Relaxed structures from a DFT study of Ge on Sn's site beside a vacancy of S in free-standing monolayer 1T-SnS2

They can include metastable forms and reference structures, such as a clean host or a free molecule. Learned potentials proposed many of the starting structures, and made any amorphous part.

A slab (GeS71Sn35), relaxed in HSE06:
107
Lattice="21.9573 0 0 -10.9787 19.0156 0 0 0 19" pbc="T T F"
S 18.171 4.318 7.777
S 20.335 1.047 7.945
S 16.495 1.07 7.9
S 14.588 4.234 7.945
S 11.007 16.817 7.854
S 7.369 16.897 7.923
S 12.808 1.057 7.998
S 10.923 4.212 8.038
S 0.01 4.326 7.984
S -1.817 7.438 8.006
S 12.77 7.384 7.998
S 16.446 7.427 7.964
S 7.296 10.526 8.038
S 10.959 10.526 8.001
S -3.659 10.584 8.01
S 0.029 10.587 8.03
S 14.631 10.558 8.001
S -5.48 13.732 8.026
S 5.509 13.739 8.005
S 9.151 13.688 7.957
S 12.825 13.7 7.984
S -1.813 13.751 8.024
S 1.854 13.751 8.025
S 0.015 16.914 8.029
S 3.688 16.913 7.983
S 5.439 1.067 8.15
S 9.12 1.052 8.071
S 1.864 7.398 8.107
S 9.093 7.355 8.07
S 3.667 10.566 8.058
S -7.298 16.896 8.058
S -3.649 16.918 8.054
S 1.705 0.913 8.161
S 7.215 4.192 8.169
S 5.427 7.323 8.157
S 3.44 4.087 8.444
Sn 20.026 3.33 9.037
Ge 11.083 18.677 9.132
Sn 18.393 0.041 9.288
Sn 16.454 3.187 9.332
Sn 14.677 0.011 9.409
Sn 12.795 3.167 9.439
Sn 14.622 6.341 9.413
Sn -3.666 6.398 9.394
Sn 10.981 12.64 9.425
Sn 7.323 12.664 9.448
Sn -9.09 15.779 9.447
Sn 9.172 15.81 9.363
Sn 5.522 15.869 9.422
Sn 10.983 0.003 9.481
Sn 9.116 3.153 9.532
Sn 0.011 6.349 9.507
Sn 10.951 6.322 9.484
Sn -5.493 9.515 9.45
Sn -1.824 9.535 9.457
Sn 1.831 9.514 9.521
Sn 5.473 9.494 9.526
Sn 9.129 9.479 9.484
Sn 12.798 9.489 9.452
Sn -7.306 12.651 9.463
Sn -3.646 12.683 9.469
Sn 0.015 12.691 9.475
Sn 3.674 12.687 9.48
Sn -5.471 15.835 9.492
Sn -1.817 15.853 9.486
Sn 1.852 15.86 9.467
Sn -3.684 19.008 9.545
Sn 7.275 6.307 9.589
Sn -7.359 19.008 9.584
Sn 5.415 3.131 9.708
Sn 3.605 6.31 9.684
Sn 1.632 3.099 10.128
S 18.449 2.178 10.679
S 9.387 18.096 10.664
S 14.708 2.121 10.844
S -1.886 5.202 10.806
S 16.484 5.267 10.812
S 10.975 14.78 10.841
S -9.313 17.903 10.835
S 5.613 18.016 10.815
S 11.021 2.105 10.932
S 12.827 5.271 10.893
S -3.678 8.448 10.897
S 10.981 8.444 10.922
S 14.634 8.434 10.888
S -0.054 8.496 10.937
S -5.489 11.607 10.916
S -1.832 11.639 10.919
S 9.155 11.627 10.899
S 12.8 11.605 10.896
S 1.838 11.657 10.941
S 5.517 11.667 10.934
S -7.322 14.745 10.934
S -3.644 14.772 10.934
S 0.027 14.804 10.925
S 3.709 14.83 10.902
S 7.375 14.846 10.865
S 1.891 17.978 10.897
S 7.367 2.075 11.031
S 9.165 5.27 10.984
S 3.667 8.531 11.015
S 7.324 8.466 10.981
S -5.499 17.884 10.981
S -1.805 17.946 10.951
S 5.487 5.287 11.114
S 3.808 1.915 11.223
S 1.75 5.57 11.195

A slab (GeS71Sn35, charge -1, net moment 1 μB), relaxed in r2SCAN+rVV10:
107
Lattice="21.931 0 0 -10.9655 18.9928 0 0 0 19" pbc="T T F"
S 3.797 4.308 7.819
S 0.03 4.319 7.91
S 20.077 0.909 8.05
S 1.712 1.068 7.957
S 5.445 1.053 7.975
S 9.129 1.055 8.024
S 7.355 4.223 7.986
S 11.004 4.21 8.049
S 1.827 7.421 7.993
S 5.514 7.42 7.984
S 9.168 7.384 8.021
S 10.98 10.542 8.036
S 14.632 10.532 8.045
S -3.66 10.551 8.037
S -0.021 10.566 8.013
S 3.662 10.565 8.018
S 7.322 10.557 8.029
S -5.496 13.723 8.02
S -1.846 13.725 8.021
S 1.816 13.723 8.024
S 5.472 13.708 8.044
S 9.133 13.715 8.044
S 12.779 13.724 8.036
S -7.341 16.874 7.989
S -3.676 16.881 8.007
S -0.015 16.887 8.031
S 10.936 16.876 8.015
S 12.797 1.047 8.066
S 16.453 1.05 8.118
S 14.697 4.193 8.131
S 16.494 7.324 8.114
S -1.857 7.389 8.054
S 12.833 7.362 8.067
S 3.637 16.881 8.054
S 7.278 16.853 8.076
S 18.461 4.091 8.327
Sn 1.93 3.29 9.067
Ge 10.813 18.826 9.294
Sn 3.547 0.014 9.428
Sn 5.492 3.166 9.409
Sn 3.662 6.371 9.416
Sn 7.27 0.002 9.464
Sn 10.955 -0.002 9.504
Sn 9.146 3.161 9.486
Sn 12.82 3.151 9.54
Sn -0.017 6.314 9.474
Sn 7.324 6.332 9.456
Sn 10.989 6.321 9.508
Sn -5.466 9.479 9.52
Sn -1.828 9.487 9.505
Sn 1.822 9.507 9.465
Sn 5.489 9.503 9.483
Sn 9.15 9.492 9.494
Sn 12.809 9.483 9.51
Sn -3.67 12.665 9.49
Sn -0.013 12.664 9.481
Sn 3.646 12.662 9.494
Sn 7.307 12.656 9.51
Sn 10.967 12.66 9.5
Sn 14.616 12.665 9.493
Sn -5.516 15.848 9.474
Sn -1.849 15.834 9.486
Sn 1.815 15.828 9.5
Sn 5.469 15.817 9.525
Sn 9.103 15.815 9.528
Sn 12.773 15.854 9.509
Sn -3.597 6.279 9.629
Sn 14.661 6.303 9.573
Sn 3.666 18.984 9.55
Sn 7.331 18.984 9.573
Sn 16.517 3.125 9.656
Sn -1.624 3.013 9.925
S 3.519 2.19 10.783
S 1.858 5.183 10.825
S 7.264 2.124 10.923
S 5.47 5.271 10.878
S 9.128 5.272 10.947
S 3.665 8.425 10.932
S 7.314 8.427 10.942
S 0.043 8.458 10.938
S 1.824 11.61 10.946
S -3.682 14.79 10.944
S -1.864 17.946 10.946
S -9.175 17.961 10.904
S -5.542 17.977 10.91
S 10.932 2.105 10.974
S 14.576 2.089 11.038
S 12.785 5.269 11.004
S 10.967 8.434 10.968
S 14.623 8.447 10.996
S -3.656 8.485 11.002
S -5.491 11.623 10.963
S -1.831 11.619 10.954
S 5.475 11.587 10.965
S 9.143 11.589 10.965
S 12.793 11.601 10.964
S 3.631 14.75 10.972
S 7.301 14.733 10.996
S -7.324 14.784 10.951
S -0.022 14.773 10.952
S 10.956 14.76 10.965
S 1.799 17.923 10.981
S 5.469 17.882 11.009
S 9.185 17.898 10.964
S 16.454 5.274 11.087
S -1.752 5.487 11.129
S 18.143 1.962 11.181

A slab (GeS71Sn35, charge -1, net moment 1 μB), relaxed in r2SCAN+rVV10:
107
Lattice="21.931 0 0 -10.9655 18.9928 0 0 0 19" pbc="T T F"
S 3.84 4.318 7.827
S 0.029 4.218 7.888
S 1.861 1.049 7.966
S 5.492 1.037 8.045
S 7.372 4.23 8.039
S -1.853 7.386 8.012
S 1.835 7.399 7.981
S 5.531 7.436 8.022
S -0.011 10.557 8.038
S 19.989 0.939 8.051
S 12.783 1.047 8.12
S 16.413 1.028 8.143
S 9.147 1.054 8.088
S 10.988 4.225 8.103
S 14.627 4.21 8.121
S 18.258 4.195 8.085
S 9.168 7.411 8.086
S 12.803 7.398 8.11
S 16.443 7.377 8.09
S -3.665 10.554 8.064
S 3.666 10.563 8.065
S 7.332 10.588 8.108
S 10.972 10.589 8.134
S 14.609 10.571 8.107
S -5.494 13.725 8.095
S -1.836 13.714 8.074
S 1.824 13.714 8.087
S 5.478 13.716 8.129
S -7.334 16.86 8.102
S -3.662 16.867 8.075
S -0.005 16.878 8.094
S 3.642 16.866 8.125
S 9.151 13.773 8.185
S 12.762 13.779 8.172
S 7.291 16.847 8.17
S 10.94 17.051 8.324
Sn 2.014 3.225 9.049
Sn 20.079 3.063 9.447
Sn -0.01 6.289 9.42
Sn 3.677 6.354 9.421
Sn 3.578 0.003 9.521
Sn 5.525 3.153 9.457
Sn -3.639 6.303 9.539
Sn 7.329 6.342 9.51
Sn -5.479 9.495 9.547
Sn -1.826 9.477 9.502
Sn 1.821 9.487 9.487
Sn 5.491 9.509 9.535
Sn -3.665 12.662 9.54
Sn -0.008 12.654 9.531
Sn -1.841 15.826 9.545
Sn -3.67 18.989 9.529
Sn 16.448 3.132 9.597
Sn 9.152 3.166 9.55
Sn 12.797 3.16 9.585
Sn 10.979 6.338 9.566
Sn 14.633 6.325 9.573
Sn 9.149 9.516 9.575
Sn 12.797 9.511 9.581
Sn -7.317 12.687 9.581
Sn 3.649 12.658 9.56
Sn 7.311 12.68 9.606
Sn 10.967 12.7 9.635
Sn -5.504 15.848 9.562
Sn 1.818 15.821 9.567
Sn 5.474 15.826 9.617
Sn -0.008 18.987 9.567
Sn 3.647 18.982 9.6
Sn 7.322 18.977 9.619
Sn -9.152 15.898 9.683
Sn 9.124 15.873 9.7
Ge 21.839 0.018 9.764
S 3.572 2.208 10.845
S 1.832 5.138 10.778
S 5.467 5.274 10.912
S 0.019 8.395 10.928
S 7.292 2.134 10.99
S 10.945 2.113 11.037
S -1.776 5.308 10.957
S 9.129 5.285 11.007
S 12.792 5.285 11.04
S 16.462 5.275 11.029
S -3.638 8.43 10.986
S 3.643 8.396 10.951
S 7.304 8.43 11.004
S 10.968 8.442 11.039
S 14.631 8.443 11.03
S -5.469 11.596 11.018
S -1.826 11.582 10.987
S 1.815 11.575 10.99
S 5.459 11.574 11.034
S 3.622 14.747 11.047
S -3.657 14.771 11.011
S -0.017 14.755 11.012
S -1.841 17.939 11.012
S 1.797 17.927 11.045
S -5.484 17.979 10.991
S 14.592 2.118 11.066
S 18.226 2.095 11.077
S 9.133 11.594 11.07
S 12.805 11.602 11.063
S 7.272 14.733 11.105
S -7.281 14.757 11.061
S 10.963 14.771 11.135
S -8.998 17.921 11.133
S 5.443 17.928 11.074
S 9.023 17.895 11.173

A slab (GeS71Sn35, charge -1, net moment 1 μB), relaxed in r2SCAN+rVV10:
107
Lattice="21.931 0 0 -10.9655 18.9928 0 0 0 19" pbc="T T F"
S 20.016 0.939 7.756
S 11.014 16.725 7.94
S 16.399 1.075 8.083
S 0.059 4.438 8.051
S 9.141 13.655 8.118
S 3.646 16.886 8.132
S 7.31 16.853 8.083
S 9.076 1.044 8.202
S 12.762 1.049 8.153
S 7.249 4.187 8.239
S 10.94 4.206 8.188
S 14.641 4.218 8.181
S -1.842 7.429 8.178
S 1.862 7.446 8.2
S 5.464 7.363 8.223
S 9.119 7.359 8.198
S 12.794 7.365 8.188
S 16.471 7.353 8.198
S 7.306 10.531 8.187
S 10.97 10.526 8.174
S 14.624 10.538 8.184
S -3.655 10.568 8.173
S 0.01 10.581 8.172
S 3.676 10.574 8.192
S -5.478 13.724 8.196
S -1.828 13.731 8.176
S 1.838 13.727 8.165
S 5.496 13.707 8.161
S 12.807 13.741 8.213
S -3.674 16.882 8.212
S -0.012 16.887 8.17
S 1.573 0.875 8.318
S 5.343 1.01 8.302
S 3.604 4.176 8.272
S 18.402 4.16 8.29
S -7.3 16.885 8.261
Ge 10.64 18.777 8.767
Sn 18.287 0.053 9.456
Sn 9.157 15.802 9.497
Sn 10.951 0 9.637
Sn 14.633 0.008 9.595
Sn 12.791 3.154 9.629
Sn 16.496 3.158 9.642
Sn -0.005 6.366 9.627
Sn -5.465 9.476 9.644
Sn -1.825 9.506 9.642
Sn 9.136 9.476 9.648
Sn 12.799 9.473 9.647
Sn 10.981 12.644 9.622
Sn -3.652 12.658 9.645
Sn 0.004 12.671 9.631
Sn 3.665 12.674 9.642
Sn 7.322 12.658 9.632
Sn 1.834 15.837 9.619
Sn 5.491 15.835 9.589
Sn 5.399 3.127 9.745
Sn 1.668 3.237 9.684
Sn 9.101 3.151 9.667
Sn -3.61 6.303 9.682
Sn 3.622 6.334 9.701
Sn 7.282 6.304 9.682
Sn 10.959 6.312 9.651
Sn 14.639 6.31 9.655
Sn 1.835 9.519 9.658
Sn 5.482 9.494 9.671
Sn -7.293 12.641 9.657
Sn -5.482 15.815 9.703
Sn -1.83 15.831 9.65
Sn -3.703 18.98 9.694
Sn -1.618 3.131 9.834
Sn -9.081 15.84 9.757
Sn -7.404 18.919 9.879
S 9.503 18.184 10.673
S 7.372 14.834 11.048
S 5.565 17.933 11.007
S 18.161 1.962 11.097
S 10.954 2.1 11.105
S 14.607 2.097 11.072
S 9.133 5.266 11.131
S 12.789 5.26 11.108
S 16.452 5.26 11.129
S 7.317 8.438 11.13
S 10.963 8.428 11.113
S 14.619 8.429 11.112
S -3.662 8.455 11.116
S 0.004 8.487 11.107
S 3.673 8.478 11.147
S -5.472 11.581 11.113
S -1.82 11.622 11.105
S 1.84 11.64 11.111
S 5.509 11.644 11.117
S 9.147 11.608 11.095
S 12.784 11.59 11.108
S -3.633 14.75 11.129
S 0.018 14.78 11.097
S 3.678 14.79 11.083
S 10.909 14.784 11.054
S -1.811 17.933 11.121
S 1.857 17.941 11.079
S 3.587 2.071 11.217
S 7.287 2.098 11.159
S 5.458 5.279 11.169
S -1.799 5.41 11.19
S 1.798 5.395 11.189
S -7.282 14.684 11.164
S -9.098 17.789 11.244
S -5.437 17.893 11.207

A slab (GeS71Sn35, charge -1, net moment 1 μB), relaxed in HSE06:
107
Lattice="21.9573 0 0 -10.9787 19.0156 0 0 0 19" pbc="T T F"
S 3.834 4.341 7.813
S 0.036 4.336 7.92
S 1.733 1.083 7.951
S 5.466 1.061 7.981
S 9.146 1.061 8.047
S 7.377 4.239 8.009
S 1.837 7.442 8.017
S 5.531 7.442 8.016
S -0.02 10.584 8.046
S -5.504 13.738 8.047
S -1.848 13.742 8.05
S -7.353 16.893 8.002
S -3.678 16.903 8.023
S 10.939 16.887 8.043
S 20.074 0.886 8.065
S 12.81 1.052 8.102
S 11.023 4.222 8.087
S -1.862 7.404 8.085
S 9.187 7.401 8.063
S 12.851 7.375 8.114
S 14.649 10.546 8.086
S -3.666 10.566 8.072
S 3.669 10.582 8.056
S 7.334 10.573 8.073
S 10.996 10.557 8.082
S 1.818 13.74 8.061
S 5.477 13.721 8.086
S 9.139 13.724 8.084
S 12.793 13.74 8.072
S -0.015 16.908 8.061
S 3.636 16.9 8.092
S 7.274 16.861 8.11
S 16.455 1.052 8.152
S 14.711 4.202 8.176
S 16.513 7.337 8.16
S 18.465 4.105 8.364
Sn 1.962 3.309 9.015
Ge 10.796 18.838 9.314
Sn 3.546 0.025 9.408
Sn 5.509 3.173 9.402
Sn 3.673 6.389 9.422
Sn 7.279 0.006 9.46
Sn 10.966 0 9.518
Sn 9.161 3.168 9.499
Sn -0.012 6.322 9.478
Sn 7.338 6.345 9.475
Sn 11.006 6.332 9.537
Sn -5.471 9.496 9.546
Sn -1.828 9.5 9.523
Sn 1.825 9.522 9.482
Sn 5.498 9.519 9.509
Sn 9.164 9.507 9.524
Sn 12.827 9.498 9.541
Sn -7.323 12.686 9.511
Sn -3.674 12.684 9.505
Sn -0.015 12.682 9.499
Sn 3.648 12.678 9.519
Sn 7.314 12.67 9.54
Sn 10.981 12.679 9.528
Sn 1.813 15.848 9.519
Sn 5.468 15.832 9.548
Sn 9.107 15.827 9.545
Sn -9.168 15.88 9.521
Sn -5.524 15.874 9.475
Sn -1.854 15.856 9.494
Sn 12.833 3.156 9.565
Sn 14.68 6.314 9.605
Sn 3.663 19.007 9.572
Sn 7.324 19.002 9.584
Sn 16.529 3.127 9.683
Sn -3.599 6.293 9.656
Sn -1.646 3.018 9.939
S 3.533 2.206 10.743
S 1.873 5.184 10.794
S 7.273 2.128 10.909
S 5.478 5.277 10.865
S 3.671 8.438 10.933
S 0.048 8.471 10.934
S -7.329 14.808 10.945
S -3.689 14.815 10.936
S -9.175 17.988 10.887
S -5.55 18.009 10.885
S -1.873 17.971 10.937
S 10.942 2.108 10.977
S 14.584 2.089 11.049
S 9.14 5.28 10.951
S 12.8 5.277 11.018
S 7.325 8.438 10.952
S 10.983 8.447 10.984
S -3.658 8.505 11.01
S 14.644 8.462 11.011
S -5.497 11.645 10.967
S -1.834 11.637 10.955
S 1.824 11.625 10.951
S 5.48 11.603 10.977
S 9.155 11.606 10.98
S 12.813 11.623 10.974
S 7.304 14.749 11.006
S -0.027 14.794 10.953
S 3.63 14.768 10.981
S 10.969 14.784 10.967
S 1.794 17.945 10.985
S 5.465 17.9 11.013
S 9.186 17.914 10.963
S 16.476 5.282 11.099
S -1.745 5.516 11.131
S 18.143 1.947 11.187

A slab (GeS71Sn35, charge -1, net moment 1 μB), relaxed in HSE06:
107
Lattice="21.9573 0 0 -10.9787 19.0156 0 0 0 19" pbc="T T F"
S 20.016 0.895 7.74
S 11.023 16.732 7.966
S 16.403 1.081 8.085
S 0.07 4.467 8.08
S 9.154 13.669 8.142
S 3.642 16.903 8.138
S 7.311 16.859 8.095
S 9.082 1.048 8.216
S 12.768 1.054 8.159
S 10.953 4.217 8.201
S 14.656 4.228 8.2
S -1.844 7.448 8.211
S 5.48 7.387 8.248
S 9.133 7.375 8.22
S 12.812 7.381 8.212
S 16.491 7.371 8.229
S 1.871 7.47 8.232
S 7.319 10.548 8.211
S 10.987 10.544 8.203
S -3.66 10.584 8.204
S 0.008 10.597 8.201
S 3.682 10.59 8.216
S 14.642 10.557 8.217
S -5.487 13.743 8.23
S -1.835 13.749 8.201
S 1.836 13.743 8.182
S 5.501 13.721 8.177
S -3.685 16.902 8.236
S -0.02 16.907 8.181
S 5.347 1.012 8.327
S 3.647 4.212 8.278
S 7.265 4.198 8.258
S 18.41 4.176 8.316
S 12.824 13.762 8.253
S -7.312 16.903 8.297
S 1.555 0.868 8.356
Ge 10.636 18.787 8.769
Sn 18.294 0.052 9.434
Sn 9.161 15.819 9.502
Sn 10.96 0.002 9.63
Sn 14.642 0.008 9.583
Sn 12.802 3.16 9.623
Sn 16.504 3.16 9.649
Sn 0.002 12.691 9.639
Sn 3.668 12.693 9.645
Sn 7.331 12.677 9.639
Sn 10.994 12.662 9.641
Sn 1.831 15.858 9.613
Sn 5.491 15.852 9.584
Sn 9.115 3.157 9.666
Sn 1.717 3.284 9.655
Sn -3.616 6.319 9.7
Sn 7.297 6.318 9.689
Sn 10.975 6.323 9.655
Sn 14.656 6.32 9.666
Sn -0.003 6.384 9.651
Sn 3.638 6.365 9.715
Sn -5.472 9.492 9.661
Sn -1.828 9.523 9.658
Sn 1.84 9.54 9.671
Sn 5.494 9.516 9.682
Sn 9.15 9.492 9.658
Sn 12.815 9.488 9.661
Sn -7.301 12.658 9.679
Sn -3.658 12.677 9.66
Sn -5.489 15.836 9.721
Sn -1.836 15.853 9.655
Sn -3.71 19.005 9.699
Sn -1.646 3.142 9.845
Sn 5.418 3.134 9.751
Sn -9.09 15.857 9.784
Sn -7.416 18.942 9.897
S 9.489 18.19 10.66
S 7.374 14.852 11.036
S 5.558 17.952 10.977
S 18.143 1.939 11.084
S 7.305 2.104 11.148
S 10.965 2.104 11.085
S 14.607 2.095 11.053
S 9.147 5.274 11.118
S 12.801 5.265 11.095
S 16.466 5.266 11.123
S 10.976 8.439 11.107
S 14.635 8.441 11.11
S -3.668 8.475 11.118
S 0.008 8.511 11.108
S 3.686 8.506 11.146
S 7.33 8.454 11.124
S -5.478 11.598 11.116
S -1.822 11.642 11.104
S 9.156 11.623 11.092
S 12.798 11.604 11.111
S 1.843 11.662 11.104
S 5.516 11.664 11.109
S -3.636 14.773 11.127
S 0.017 14.804 11.085
S 3.678 14.812 11.065
S 10.914 14.804 11.054
S -1.813 17.958 11.106
S 1.853 17.964 11.055
S 3.608 2.08 11.204
S 5.473 5.291 11.16
S -1.802 5.438 11.194
S 1.817 5.418 11.186
S -7.284 14.702 11.173
S -5.439 17.917 11.205
S -9.098 17.802 11.26

A slab (GeS71Sn35, charge -2), relaxed in r2SCAN+rVV10:
107
Lattice="21.931 0 0 -10.9655 18.9928 0 0 0 19" pbc="T T F"
S 3.842 4.33 7.83
S 1.847 1.079 7.914
S 0.059 4.312 7.86
S 19.966 0.895 8.036
S 5.475 1.046 8.02
S 7.37 4.231 8.029
S -1.856 7.39 8.037
S 1.838 7.419 7.997
S 5.529 7.434 8.021
S -3.66 10.553 8.049
S -0.017 10.563 8.026
S -1.841 13.718 8.047
S -3.667 16.87 8.038
S 12.778 1.047 8.098
S 16.409 1.036 8.138
S 9.14 1.058 8.063
S 10.999 4.218 8.09
S 14.674 4.199 8.145
S 16.479 7.337 8.118
S 9.17 7.399 8.07
S 12.823 7.378 8.101
S 3.667 10.562 8.053
S 7.327 10.572 8.086
S 10.977 10.57 8.1
S 14.622 10.55 8.081
S -5.491 13.726 8.056
S 1.817 13.714 8.058
S 5.466 13.701 8.094
S 9.141 13.748 8.134
S 12.766 13.765 8.125
S 7.263 16.831 8.127
S -7.336 16.868 8.051
S -0.014 16.881 8.062
S 3.625 16.866 8.09
S 10.933 16.973 8.208
S 18.409 4.112 8.272
Sn 1.963 3.261 9.021
Sn 5.502 3.156 9.445
Sn 3.665 6.36 9.432
Sn 3.545 0.012 9.486
Sn 7.281 -0.001 9.499
Ge 21.75 0.027 9.548
Sn 9.149 3.164 9.533
Sn -0.019 6.286 9.451
Sn 7.327 6.337 9.501
Sn -5.466 9.482 9.535
Sn -1.826 9.473 9.507
Sn 1.821 9.494 9.483
Sn 5.491 9.505 9.527
Sn 9.154 9.509 9.549
Sn -7.317 12.684 9.539
Sn -3.671 12.663 9.514
Sn -0.014 12.655 9.505
Sn 3.646 12.657 9.534
Sn -1.851 15.831 9.513
Sn 1.813 15.823 9.532
Sn -5.519 15.856 9.522
Sn -0.012 18.989 9.54
Sn 12.816 3.154 9.573
Sn -3.594 6.266 9.614
Sn 10.99 6.331 9.55
Sn 14.66 6.308 9.587
Sn 12.807 9.499 9.553
Sn 7.31 12.673 9.571
Sn 10.969 12.696 9.585
Sn 5.467 15.817 9.576
Sn -9.166 15.913 9.633
Sn 9.115 15.868 9.631
Sn 3.65 18.982 9.581
Sn 7.308 18.972 9.599
Sn 16.509 3.119 9.65
Sn -1.645 2.951 9.786
S 3.539 2.211 10.811
S 1.849 5.155 10.8
S 5.474 5.276 10.909
S 0.039 8.435 10.934
S 7.282 2.134 10.968
S 10.936 2.109 11.015
S 9.134 5.282 10.992
S 12.79 5.28 11.034
S 3.659 8.41 10.956
S 7.315 8.43 10.99
S 10.972 8.439 11.015
S 14.628 8.447 11.019
S -3.652 8.467 10.998
S -5.478 11.608 10.989
S -1.83 11.601 10.969
S 1.819 11.596 10.973
S 5.464 11.577 11.012
S 9.141 11.589 11.033
S 12.802 11.599 11.022
S 3.616 14.743 11.014
S -7.293 14.757 11.011
S -3.669 14.779 10.976
S -0.023 14.763 10.98
S -1.846 17.941 10.981
S 1.786 17.921 11.016
S 5.427 17.893 11.046
S -5.489 17.983 10.952
S 14.571 2.104 11.063
S 16.455 5.274 11.083
S -1.747 5.473 11.093
S 7.278 14.722 11.06
S 10.953 14.764 11.077
S -8.971 17.904 11.095
S 9.025 17.874 11.107
S 18.137 1.987 11.17

A slab (GeS71Sn35, charge -2), relaxed in r2SCAN+rVV10:
107
Lattice="21.931 0 0 -10.9655 18.9928 0 0 0 19" pbc="T T F"
S 20.04 0.853 7.616
S 11.037 16.695 7.903
S 16.398 1.072 7.959
S 7.318 16.835 7.99
S 3.64 16.881 8.03
S 12.75 1.047 8.056
S 10.914 4.212 8.132
S 14.625 4.227 8.084
S 18.352 4.203 8.149
S 0.103 4.466 8.084
S -1.815 7.439 8.145
S 12.783 7.369 8.129
S 16.471 7.369 8.126
S 10.966 10.524 8.134
S 14.623 10.544 8.136
S -3.651 10.576 8.121
S 0.025 10.583 8.131
S 9.147 13.645 8.066
S -1.827 13.731 8.117
S 1.841 13.722 8.096
S 5.5 13.695 8.091
S -0.019 16.887 8.094
S 9.059 1.046 8.16
S 1.886 7.447 8.221
S 9.098 7.352 8.181
S 7.302 10.521 8.155
S 3.681 10.571 8.16
S -5.478 13.727 8.158
S 12.814 13.734 8.179
S -3.678 16.891 8.173
S 1.605 0.861 8.326
S 5.337 1.027 8.328
S 7.208 4.187 8.268
S 5.446 7.337 8.257
S -7.295 16.894 8.256
S 3.517 4.134 8.467
Ge 10.68 18.769 8.699
Sn 18.3 0.056 9.338
Sn 9.164 15.807 9.435
Sn 14.64 0.011 9.481
Sn 12.788 3.154 9.537
Sn 16.5 3.157 9.528
Sn 1.837 15.841 9.532
Sn 5.496 15.837 9.497
Sn 10.949 0.003 9.56
Sn 9.091 3.149 9.638
Sn -1.618 3.159 9.633
Sn -3.598 6.305 9.603
Sn 10.956 6.311 9.605
Sn 14.644 6.308 9.576
Sn 0.019 6.363 9.645
Sn -5.461 9.474 9.588
Sn -1.821 9.508 9.595
Sn 1.842 9.518 9.648
Sn 9.134 9.473 9.618
Sn 12.8 9.471 9.597
Sn -7.292 12.64 9.62
Sn 10.984 12.644 9.581
Sn -3.649 12.66 9.594
Sn 0.007 12.672 9.572
Sn 3.669 12.675 9.583
Sn 7.326 12.662 9.579
Sn -1.832 15.835 9.59
Sn 7.271 6.297 9.705
Sn 5.481 9.495 9.657
Sn -9.078 15.842 9.733
Sn -5.48 15.817 9.674
Sn -3.714 18.983 9.679
Sn 5.373 3.119 9.837
Sn 3.608 6.322 9.783
Sn -7.414 18.934 9.901
Sn 1.574 3.176 10.034
S 9.501 18.182 10.589
S 5.566 17.939 10.894
S 18.117 1.933 10.985
S 10.977 2.094 11.036
S 14.612 2.099 10.958
S 12.8 5.255 11.033
S 16.452 5.252 11.035
S 0.028 14.789 11.026
S 3.68 14.801 11.001
S 7.376 14.845 10.979
S 10.903 14.775 11.012
S 1.87 17.947 10.982
S 9.159 5.266 11.112
S -1.823 5.381 11.128
S -3.67 8.445 11.059
S 10.974 8.426 11.071
S 14.62 8.418 11.05
S -0.019 8.52 11.089
S 7.333 8.455 11.123
S -5.468 11.575 11.065
S -1.821 11.634 11.052
S 9.149 11.614 11.052
S 12.785 11.581 11.067
S 1.843 11.665 11.066
S 5.519 11.674 11.073
S -7.281 14.668 11.136
S -3.62 14.74 11.081
S -1.791 17.929 11.066
S 7.34 2.088 11.163
S 5.488 5.299 11.242
S 3.695 8.533 11.16
S -5.419 17.857 11.193
S 1.797 5.574 11.318
S -9.094 17.761 11.258
S 3.756 1.958 11.384
